Relaxed surfaces of ErPdSn (Pnma)

Miller indices refer to the conventional cell with roughly a = 7.1 Å, b = 4.6 Å, c = 7.8 Å. A slab's termination, or an adsorbate's site, needn't be the most stable one. Unless it was free, the lattice is the bulk crystal's, which may come from another functional.

A (101) slab (8 Er, 8 Pd and 8 Sn atoms), relaxed in r2SCAN:
24
Lattice="4.5992 0 0 0 10.627 0 0 0 23.7512" pbc="T T F"
Sn 3.449 2.477 7.65
Er 1.15 4.538 7.852
Er 3.449 9.871 7.885
Pd 1.15 7.88 8.118
Sn 3.449 6.645 8.263
Pd 1.15 1.493 8.585
Pd 3.449 4.48 9.933
Sn 1.15 9.813 9.931
Er 3.449 1.238 10.741
Er 1.15 6.584 10.745
Pd 3.449 8.672 10.716
Sn 1.15 3.371 10.752
Pd 1.15 1.955 13.035
Er 3.449 4.043 13.006
Sn 3.449 7.256 12.999
Er 1.15 9.389 13.011
Sn 3.449 0.814 13.82
Pd 1.15 6.147 13.818
Pd 3.449 9.134 15.166
Sn 1.15 3.982 15.488
Pd 3.449 2.747 15.633
Er 1.15 0.756 15.866
Er 3.449 6.089 15.899
Sn 1.15 8.15 16.101

A (211) slab (16 Er, 16 Pd and 16 Sn atoms), relaxed in r2SCAN with the first 24 atoms held:
48
Lattice="9.1307 0 0 4.4973 10.6706 0 0 0 24.6511" pbc="T T F"
Sn 5.75 3.34 10.292
Pd 7.952 8.621 10.31
Er 7.719 0.815 10.84
Pd 12.517 8.185 10.798
Sn 10.316 2.836 10.853
Er 9.967 6.064 10.936
Er 5.977 6.4 11.063
Sn 5.629 9.628 11.146
Er 3.729 0.979 11.16
Pd 3.427 4.28 11.201
Pd 7.993 3.843 11.689
Sn 10.194 9.125 11.708
Sn 3.434 6.299 12.943
Pd 1.138 0.91 12.962
Pd 5.703 0.473 13.45
Er 5.402 3.774 13.491
Sn 7.999 5.795 13.505
Er 7.651 9.023 13.588
Er 12.791 9.359 13.715
Sn 7.946 1.917 13.798
Er 10.543 3.938 13.812
Pd 10.241 7.239 13.853
Pd 5.676 6.802 14.341
Sn 3.38 1.413 14.359
Sn 7.984 0.371 7.661
Sn 7.905 10.48 8.082
Pd 10.172 5.537 8.182
Sn 7.896 6.855 8.186
Er 5.321 8.693 8.248
Er 3.225 3.109 8.443
Er 8.277 3.484 8.5
Pd 5.817 5.275 8.473
Er 10.516 8.76 8.553
Pd 5.62 1.148 8.765
Sn 3.435 6.247 8.901
Pd 1.176 0.986 8.971
Pd 7.954 3.767 15.68
Sn 10.193 9.177 15.75
Pd 3.511 3.605 15.886
Er 3.112 6.663 16.098
Er 0.854 1.269 16.151
Er 5.906 1.644 16.208
Pd 7.811 10.149 16.178
Er 8.307 6.731 16.403
Sn 5.732 8.569 16.465
Pd 12.586 9.886 16.469
Sn 5.723 4.944 16.569
Sn 10.277 4.382 16.99

A (112) slab (16 Er, 16 Pd and 16 Sn atoms), relaxed in r2SCAN:
48
Lattice="8.4776 0 0 -3.4873 11.042 0 0 0 25.1606" pbc="T T F"
Sn -0.922 5.382 7.564
Pd 0.525 0.131 7.998
Sn 4.445 8.718 8.047
Pd 5.838 3.39 8.24
Er 1.339 7.567 8.192
Er 2.945 2.266 8.297
Sn -0.419 10.158 8.475
Er 6.002 0.312 8.94
Pd 1.485 4.675 8.874
Er 4.427 5.73 8.941
Sn -0.125 2.505 9.007
Pd -1.502 7.662 9.154
Pd 3.072 8.621 10.42
Sn 4.941 2.942 10.65
Er -2.883 10.673 10.607
Pd 3.538 0.678 10.805
Er -1.108 5.029 10.874
Sn 1.994 6.233 10.966
Sn 5.504 7.602 11.402
Er 0.1 8.768 11.422
Pd 7.411 2.002 11.543
Er 1.839 3.127 11.655
Pd 4.428 5.216 11.978
Sn 2.569 10.76 11.972
Sn 2.421 0.282 13.189
Pd 0.562 5.826 13.182
Er 3.151 7.915 13.505
Pd -2.421 9.04 13.618
Er 4.891 2.274 13.739
Sn -0.514 3.44 13.759
Sn 2.997 4.809 14.194
Er 6.099 6.012 14.287
Pd 1.452 10.364 14.356
Sn 0.049 8.1 14.511
Er 7.874 0.369 14.554
Pd 1.919 2.421 14.74
Pd 6.492 3.38 16.007
Er 0.563 5.312 16.219
Sn 5.115 8.537 16.153
Er -1.012 10.73 16.221
Pd 3.506 6.367 16.287
Sn 5.41 0.884 16.686
Pd -0.848 7.652 16.92
Er 2.046 8.776 16.864
Er 3.651 3.475 16.969
Sn 0.545 2.324 17.114
Pd 4.466 10.911 17.163
Sn 5.913 5.66 17.597

A (210) slab (16 Er, 16 Pd and 16 Sn atoms), relaxed in r2SCAN:
48
Lattice="7.8877 0 0 0 11.6331 0 0 0 25.6521" pbc="T T F"
Sn 0.412 1.902 8.104
Sn 3.532 7.718 8.104
Pd 3 2.478 8.189
Er 1.627 5.151 8.165
Pd 0.944 8.295 8.189
Er 2.317 10.968 8.165
Sn 4.684 4.522 8.755
Sn 7.147 10.338 8.755
Er 5.469 1.425 9.308
Er 6.362 7.242 9.308
Pd 7.219 3.994 9.533
Pd 4.612 9.811 9.533
Pd 0.658 0.25 10.527
Pd 3.286 6.066 10.527
Er 2.282 3.017 10.8
Er 1.662 8.833 10.8
Sn 0.69 5.756 11.062
Sn 3.254 11.572 11.062
Sn 7.205 2.193 11.79
Sn 4.626 8.009 11.79
Er 5.573 4.912 11.98
Er 6.259 10.729 11.98
Pd 4.587 1.847 12.354
Pd 7.245 7.664 12.354
Pd 0.643 3.97 13.298
Pd 3.301 9.786 13.298
Er 1.629 0.904 13.672
Er 2.315 6.721 13.672
Sn 3.261 3.624 13.862
Sn 0.683 9.441 13.862
Sn 4.633 0.061 14.59
Sn 7.198 5.877 14.59
Er 6.225 2.8 14.852
Er 5.606 8.616 14.852
Pd 4.602 5.567 15.125
Pd 7.229 11.384 15.125
Pd 3.276 1.822 16.119
Pd 0.668 7.639 16.119
Er 1.525 4.392 16.344
Er 2.418 10.208 16.344
Sn 0.74 1.295 16.897
Sn 3.204 7.111 16.897
Er 5.57 0.665 17.487
Pd 6.944 3.338 17.463
Sn 4.356 3.915 17.549
Er 6.261 6.482 17.487
Pd 4.888 9.155 17.463
Sn 7.476 9.731 17.549

A (010) slab (12 Er, 12 Pd and 12 Sn atoms), relaxed in r2SCAN:
36
Lattice="7.1216 0 0 0 7.8877 0 0 0 26.7781" pbc="T T F"
Sn 2.956 0.294 7.419
Sn 6.517 3.649 7.419
Pd 5.483 1.199 7.87
Pd 1.922 2.745 7.87
Er 3.676 5.078 7.896
Er 0.115 6.753 7.896
Sn 1.351 4.615 9.861
Pd 5.653 4.573 9.931
Sn 4.912 7.217 9.861
Pd 2.092 7.258 9.931
Er 0.1 1.672 10.036
Er 3.661 2.272 10.036
Pd 5.032 0.632 12.208
Pd 1.471 3.312 12.208
Er 3.501 5.573 12.204
Er 7.062 6.259 12.204
Sn 2.158 0.688 12.277
Sn 5.719 3.256 12.277
Sn 1.402 4.632 14.501
Sn 4.963 7.2 14.501
Er 0.06 1.629 14.574
Er 3.62 2.315 14.574
Pd 5.651 4.576 14.57
Pd 2.09 7.256 14.57
Er 3.461 5.616 16.742
Er 7.022 6.215 16.742
Pd 5.03 0.629 16.847
Pd 1.469 3.314 16.847
Sn 2.21 0.671 16.917
Sn 5.771 3.273 16.917
Er 7.007 1.134 18.883
Er 3.446 2.809 18.883
Pd 5.199 5.143 18.908
Pd 1.638 6.689 18.908
Sn 0.604 4.238 19.359
Sn 4.165 7.593 19.359

A (111) slab (12 Er, 12 Pd and 12 Sn atoms), relaxed in r2SCAN:
36
Lattice="8.4776 0 0 2.4952 8.7831 0 0 0 25.4592" pbc="T T F"
Pd 7.13 1.392 8.23
Er 2.508 7.831 8.207
Pd 8.95 5.924 8.316
Sn 7.819 8.306 8.462
Sn 8.143 3.588 9.116
Sn 2.988 4.939 9.107
Er 5.924 6.005 9.311
Sn 2.525 0.406 9.572
Er 4.86 2.465 9.635
Pd 2.009 2.861 10.561
Pd 3.555 7.24 10.769
Er 7.807 1.036 10.981
Er 9.066 6.133 11.045
Pd 7.364 8.601 11.201
Pd 6.617 4.024 11.379
Sn 6.01 6.565 12.28
Er 3.565 4.62 12.506
Sn 5.389 1.978 12.733
Sn 9.071 3.406 12.727
Er 2.417 0.764 12.953
Sn 2.467 7.603 13.179
Pd 7.843 1.36 14.08
Pd 9.591 5.567 14.258
Er 7.889 8.034 14.414
Er 6.653 4.348 14.478
Pd 4.923 6.927 14.69
Pd 3.974 2.523 14.898
Er 1.122 2.919 15.825
Sn 3.458 4.978 15.887
Er 2.554 8.162 16.149
Sn 6.317 1.796 16.344
Sn 2.994 0.445 16.352
Sn 9.136 5.861 16.997
Pd 8.005 8.244 17.143
Pd 7.33 3.992 17.229
Er 5.97 6.337 17.252

A (110) slab (12 Er, 12 Pd and 12 Sn atoms), relaxed in r2SCAN:
36
Lattice="7.8877 0 0 0 8.4776 0 0 0 27.2259" pbc="T T F"
Sn 3.622 0.034 8.252
Pd 1.196 1.14 8.261
Er 2.538 3.493 9.038
Er 6.591 8.296 8.965
Sn 7.237 2.842 9.262
Sn 0.522 5.85 9.653
Pd 3.14 6.3 9.842
Pd 4.77 1.998 9.988
Er 5.517 4.969 10.785
Er 1.606 0.669 10.884
Sn 4.624 7.982 11.339
Pd 0.662 3.58 11.54
Pd 7.288 7.351 11.732
Sn 3.283 3.064 11.995
Er 6.317 1.929 12.559
Er 2.287 6.079 12.675
Pd 3.286 0.543 13.409
Sn 7.222 4.984 13.38
Sn 0.665 0.006 13.846
Pd 4.601 4.447 13.817
Er 5.601 7.389 14.551
Er 1.571 3.061 14.666
Sn 4.605 1.927 15.231
Pd 0.6 6.117 15.494
Pd 7.226 1.41 15.686
Sn 3.264 5.486 15.887
Er 6.281 4.322 16.342
Er 2.371 0.021 16.441
Pd 3.118 2.992 17.238
Pd 4.748 7.167 17.383
Sn 7.366 7.618 17.572
Sn 0.651 2.148 17.964
Er 5.35 1.498 18.188
Er 1.297 5.172 18.26
Pd 6.692 3.85 18.965
Sn 4.266 4.957 18.974

A (212) slab (20 Er, 20 Pd and 20 Sn atoms), relaxed in r2SCAN:
60
Lattice="10.627 0 0 4.7725 10.6091 0 0 0 26.7105" pbc="T T F"
Pd 14.111 9.538 8.059
Er 11.112 1.396 8.24
Sn 7.712 0.996 8.287
Sn 6.076 8.976 8.267
Sn 3.54 0.697 8.617
Er 3.837 6.628 8.73
Pd 6.512 6.405 8.809
Pd 2.806 3.179 9.287
Er 5.832 3.214 9.253
Sn 11.929 8.27 9.278
Er 8.797 8.208 9.663
Pd 9.219 2.566 9.974
Pd 10.5 10.579 9.981
Sn 8.288 5.014 10.12
Er 11.434 5.167 10.253
Er 14.395 10.056 10.687
Pd 6.647 10.181 10.709
Sn 0.99 2.068 11.127
Sn 3.83 4.647 11.255
Pd 13.534 7.171 11.398
Er 6.041 7.061 11.544
Sn 7.265 1.48 11.609
Er 4.055 1.559 11.947
Pd 6.305 3.922 12.104
Pd 9.109 6.607 12.164
Er 11.36 9.045 12.424
Sn 8.179 9.101 12.633
Er 9.409 3.58 12.877
Pd 1.95 3.566 13.099
Sn 11.537 6.024 13.219
Sn 3.862 8.572 13.491
Pd 8.677 0.422 13.611
Er 1.218 0.408 13.834
Sn 7.221 5.496 14.078
Er 4.04 5.552 14.286
Pd 6.29 7.99 14.547
Pd 4.322 0.066 14.606
Er 6.572 2.429 14.763
Sn 3.362 2.508 15.102
Er 9.359 7.536 15.167
Pd 12.492 7.425 15.312
Sn 11.569 9.95 15.455
Sn 9.637 1.92 15.583
Pd 8.752 4.416 16.001
Er 11.631 4.54 16.023
Er 14.592 9.429 16.457
Sn 7.111 9.583 16.591
Pd 1.408 1.422 16.736
Pd 4.899 4.018 16.73
Er 6.603 6.389 17.048
Pd 7.821 0.809 17.423
Sn 3.47 6.327 17.432
Er 4.795 0.774 17.458
Pd 8.887 8.192 17.901
Er 11.563 7.969 17.981
Sn 7.087 3.291 18.094
Sn 2.915 2.992 18.423
Sn 9.324 5.621 18.443
Er 10.142 2.592 18.471
Pd 11.915 5.059 18.651

A (201) slab (16 Er, 16 Pd and 16 Sn atoms), relaxed in r2SCAN:
48
Lattice="4.5992 0 0 0 17.3084 0 0 0 28.1974" pbc="T T F"
Sn 3.449 14.678 8.029
Pd 1.15 15.919 8.162
Er 3.449 0.586 8.54
Er 3.449 8.847 8.671
Sn 1.15 10.759 8.773
Pd 3.449 12.144 8.986
Sn 3.449 3.719 9.229
Pd 1.15 2.425 9.783
Er 1.15 5.632 10.043
Er 1.15 13.725 10.102
Sn 1.15 17.152 10.496
Pd 1.15 8.597 10.619
Pd 3.449 15.91 10.891
Er 3.449 10.796 11.372
Sn 3.449 7.464 11.481
Er 3.449 1.509 11.871
Pd 3.449 4.819 11.977
Sn 1.15 3.548 12.422
Sn 3.449 13.784 12.482
Pd 1.15 12.529 13.043
Sn 1.15 9.838 13.3
Er 1.15 15.803 13.312
Er 1.15 6.591 13.461
Pd 1.15 1.453 14.12
Pd 3.449 8.667 14.077
Er 3.449 3.528 14.736
Sn 3.449 0.282 14.898
Er 3.449 11.625 14.885
Pd 3.449 14.899 15.154
Sn 1.15 13.644 15.715
Sn 3.449 6.572 15.775
Pd 1.15 5.301 16.22
Er 1.15 8.61 16.327
Sn 1.15 2.656 16.717
Er 1.15 16.632 16.825
Pd 1.15 11.518 17.307
Pd 3.449 1.522 17.578
Sn 3.449 10.276 17.702
Er 3.449 13.703 18.096
Er 3.449 4.487 18.154
Pd 3.449 7.694 18.414
Sn 1.15 6.4 18.968
Pd 1.15 15.284 19.212
Sn 3.449 16.669 19.424
Er 1.15 1.272 19.527
Er 1.15 9.533 19.658
Pd 3.449 11.509 20.036
Sn 1.15 12.75 20.168

A (102) slab (20 Er, 20 Pd and 20 Sn atoms), relaxed in r2SCAN:
60
Lattice="4.5992 0 0 0 16.2815 0 0 0 32.2545" pbc="T T F"
Pd 3.449 13.716 8.075
Er 1.15 15.474 8.139
Sn 1.15 12.457 8.539
Pd 1.15 6.215 8.625
Sn 3.449 5.116 8.938
Sn 3.449 0.852 9.328
Er 1.15 2.976 9.286
Sn 1.15 8.741 9.387
Er 3.449 10.764 9.575
Pd 3.449 7.619 10.235
Er 3.449 14.164 10.657
Pd 1.15 0.289 10.811
Pd 3.449 3.544 11.163
Er 1.15 5.8 11.292
Pd 1.15 12.15 11.34
Sn 1.15 2.734 12.354
Er 1.15 9.341 12.469
Sn 3.449 11.63 12.652
Sn 1.15 14.68 12.733
Er 3.449 0.706 12.83
Sn 3.449 7.268 13
Pd 3.449 14.166 13.962
Er 3.449 4.182 14.076
Pd 1.15 6.584 14.228
Pd 3.449 9.694 14.495
Er 1.15 12.115 14.751
Pd 1.15 2.241 14.974
Sn 1.15 9.052 15.704
Er 1.15 15.522 15.901
Sn 3.449 1.454 16.028
Sn 1.15 4.776 16.226
Er 3.449 6.989 16.354
Sn 3.449 13.459 16.551
Pd 3.449 3.989 17.281
Er 3.449 10.397 17.504
Pd 1.15 12.818 17.759
Pd 3.449 15.927 18.026
Er 1.15 2.048 18.179
Pd 1.15 8.346 18.292
Sn 1.15 15.244 19.254
Er 1.15 5.524 19.425
Sn 3.449 7.832 19.521
Sn 1.15 10.881 19.603
Er 3.449 13.17 19.786
Sn 3.449 3.496 19.901
Pd 3.449 10.361 20.915
Er 3.449 0.43 20.962
Pd 1.15 2.686 21.091
Pd 3.449 5.942 21.443
Er 1.15 8.348 21.597
Pd 1.15 14.893 22.02
Er 1.15 11.747 22.679
Sn 1.15 5.378 22.927
Sn 3.449 13.771 22.867
Er 3.449 3.254 22.969
Sn 1.15 1.114 23.316
Pd 3.449 0.016 23.629
Sn 3.449 10.054 23.715
Er 3.449 7.038 24.115
Pd 1.15 8.796 24.18

A (310) slab (20 Er, 20 Pd and 20 Sn atoms), relaxed in r2SCAN:
60
Lattice="7.8877 0 0 0 15.5272 0 0 0 26.767" pbc="T T F"
Er 2.254 13.663 8.006
Sn 3.561 10.638 8.385
Pd 0.98 11.235 8.507
Sn 7.177 13.436 8.707
Er 1.593 8.19 8.94
Sn 0.362 5.048 9.481
Pd 2.954 5.652 9.482
Pd 4.591 12.95 9.473
Sn 4.658 7.755 9.589
Er 6.355 10.5 9.698
Er 2.338 2.643 9.96
Pd 0.79 15.395 9.997
Sn 3.417 15.211 10.421
Pd 7.187 7.398 10.48
Sn 7.195 2.093 10.629
Er 5.432 4.84 10.783
Er 1.668 12.408 10.945
Pd 3.312 9.613 11.104
Pd 4.673 1.848 11.484
Er 6.281 14.585 11.513
Sn 0.711 9.41 11.644
Er 2.273 6.658 11.963
Sn 4.639 11.765 12.009
Pd 0.66 3.902 12.191
Pd 7.256 11.504 12.608
Er 5.579 8.764 12.693
Sn 3.24 3.688 12.811
Er 1.595 0.971 12.903
Sn 7.215 6.055 13.033
Pd 3.282 13.844 13.027
Pd 4.606 5.771 13.74
Sn 0.673 13.559 13.734
Er 6.293 3.116 13.864
Sn 4.648 0.399 13.956
Er 2.309 10.85 14.074
Pd 0.631 8.11 14.159
Pd 7.228 0.185 14.576
Sn 3.248 7.849 14.758
Er 5.615 12.956 14.804
Sn 7.177 10.204 15.123
Pd 3.215 2.239 15.283
Er 1.607 5.029 15.254
Pd 4.576 10.001 15.663
Er 6.22 7.206 15.822
Er 2.456 14.775 15.984
Sn 0.692 1.994 16.138
Sn 4.471 4.403 16.346
Pd 0.701 12.216 16.287
Er 5.549 1.444 16.807
Pd 7.098 4.219 16.77
Er 1.533 9.114 17.07
Sn 3.229 11.859 17.178
Pd 3.297 6.664 17.294
Pd 4.934 13.962 17.285
Sn 7.526 14.567 17.286
Er 6.295 11.424 17.828
Sn 0.711 6.178 18.06
Pd 6.908 8.38 18.26
Sn 4.327 8.976 18.382
Er 5.633 5.951 18.761

A (013) slab (20 Er, 20 Pd and 20 Sn atoms), relaxed in r2SCAN:
60
Lattice="7.1216 0 0 0 15.8932 0 0 0 24.9885" pbc="T T F"
Sn 5.619 2.597 7.732
Sn 1.472 5.463 7.694
Sn 5.063 10.544 7.732
Sn 2.089 13.409 7.694
Er 3.602 7.758 7.812
Er 7.081 15.705 7.812
Pd 1.249 2.793 8.088
Pd 5.866 5.298 8.097
Pd 2.311 10.74 8.088
Pd 4.816 13.244 8.097
Er 3.536 0.25 8.41
Er 0.025 8.197 8.41
Er 3.474 3.832 9.815
Er 0.087 11.778 9.815
Pd 5.559 1.364 10.241
Pd 2.11 6.609 10.201
Sn 4.971 6.633 10.227
Pd 5.124 9.311 10.241
Pd 1.45 14.556 10.201
Sn 5.711 14.579 10.227
Sn 1.26 1.347 10.274
Sn 2.301 9.293 10.274
Er 7.085 4.228 10.394
Er 3.598 12.174 10.394
Er 0.134 7.812 12.13
Er 3.427 15.758 12.13
Pd 2.075 2.645 12.46
Sn 4.929 2.698 12.463
Sn 2.192 5.288 12.526
Pd 5.046 5.341 12.529
Pd 1.486 10.591 12.46
Sn 5.753 10.645 12.463
Sn 1.368 13.234 12.526
Pd 5.636 13.288 12.529
Er 6.988 0.174 12.858
Er 3.695 8.121 12.858
Er 0.037 3.758 14.594
Er 3.524 11.705 14.594
Pd 1.563 6.621 14.747
Sn 5.862 6.639 14.714
Pd 1.998 14.568 14.747
Sn 4.821 14.585 14.714
Sn 2.151 1.353 14.762
Pd 5.011 1.376 14.787
Sn 1.41 9.299 14.762
Pd 5.671 9.323 14.787
Er 3.648 4.154 15.174
Er 7.035 12.101 15.174
Er 3.586 7.735 16.578
Er 7.097 15.682 16.578
Pd 1.255 2.688 16.891
Pd 5.872 5.192 16.9
Pd 2.306 10.635 16.891
Pd 4.81 13.139 16.9
Er 3.52 0.228 17.176
Er 0.041 8.174 17.176
Sn 5.649 2.523 17.295
Sn 1.503 5.388 17.257
Sn 5.033 10.47 17.295
Sn 2.058 13.335 17.257
